Relaxed structures: Hf2SiAsTe2

In Hf2SiAsTe2, a fraction x of the As atoms was replaced by P. Every composition used one cell of 12 atoms with 2 of these sites, and the atoms and the lattice relaxed.

Hf2SiAsTe2 (P-4m2), relaxed in rVV10 (our DFT code):
{"group": "P-4m2", "cell": {"a": 3.767, "c": 10.057}, "sites": [["As", "1b", 0.5, 0.5, 0], ["Hf", "2g", 0, 0.5, 0.795], ["Si", "1a", 0, 0, 0], ["Te", "2g", 0, 0.5, 0.3444]]}

Hf2SiAsTe2 (P-4m2), relaxed in vdW-DF2 (VASP):
{"group": "P-4m2", "cell": {"a": 3.857, "c": 10.53}, "sites": [["As", "1b", 0.5, 0.5, 0], ["Hf", "2g", 0, 0.5, 0.803], ["Si", "1a", 0, 0, 0], ["Te", "2g", 0, 0.5, 0.3329]]}

Hf2SiAsTe2 (P-4m2), relaxed in HSE06+D3(BJ) (our DFT code):
{"group": "P-4m2", "cell": {"a": 3.664, "c": 9.416}, "sites": [["As", "1b", 0.5, 0.5, 0], ["Hf", "2g", 0, 0.5, 0.7846], ["Si", "1a", 0, 0, 0], ["Te", "2g", 0, 0.5, 0.3567]]}

Hf4Si2AsPTe4 (I-42m), relaxed in rVV10 (our DFT code):
{"group": "I-42m", "cell": {"a": 5.277, "c": 20.189}, "sites": [["As", "2b", 0, 0, 0.5], ["Hf", "8i", 0.2438, 0.2438, 0.8991], ["P", "2a", 0, 0, 0], ["Si", "4c", 0, 0.5, 0], ["Te", "8i", 0.2466, 0.2466, 0.6717]]}

Hf4Si2AsPTe4 (I-42m), relaxed in vdW-DF2 (VASP):
{"group": "I-42m", "cell": {"a": 5.406, "c": 21.085}, "sites": [["As", "2b", 0, 0, 0.5], ["Hf", "8i", 0.2435, 0.2435, 0.9029], ["P", "2a", 0, 0, 0], ["Si", "4c", 0, 0.5, 0], ["Te", "8i", 0.247, 0.247, 0.6661]]}

Hf4Si2AsPTe4 (I-42m), relaxed in HSE06+D3(BJ) (our DFT code):
{"group": "I-42m", "cell": {"a": 5.134, "c": 18.944}, "sites": [["As", "2b", 0, 0, 0.5], ["Hf", "8i", 0.2447, 0.2447, 0.8939], ["P", "2a", 0, 0, 0], ["Si", "4c", 0, 0.5, 0], ["Te", "8i", 0.2468, 0.2468, 0.6778]]}

Hf2SiPTe2 (P-4m2), relaxed in r2SCAN+D3(BJ) (our DFT code):
{"group": "P-4m2", "cell": {"a": 3.636, "c": 10.002}, "sites": [["Hf", "2g", 0, 0.5, 0.8], ["P", "1b", 0.5, 0.5, 0], ["Si", "1a", 0, 0, 0], ["Te", "2g", 0, 0.5, 0.3422]]}

Hf2SiPTe2 (P-4m2), relaxed in HSE06+D3(BJ) (our DFT code):
{"group": "P-4m2", "cell": {"a": 3.594, "c": 9.527}, "sites": [["Hf", "2g", 0, 0.5, 0.7908], ["P", "1b", 0.5, 0.5, 0], ["Si", "1a", 0, 0, 0], ["Te", "2g", 0, 0.5, 0.3548]]}
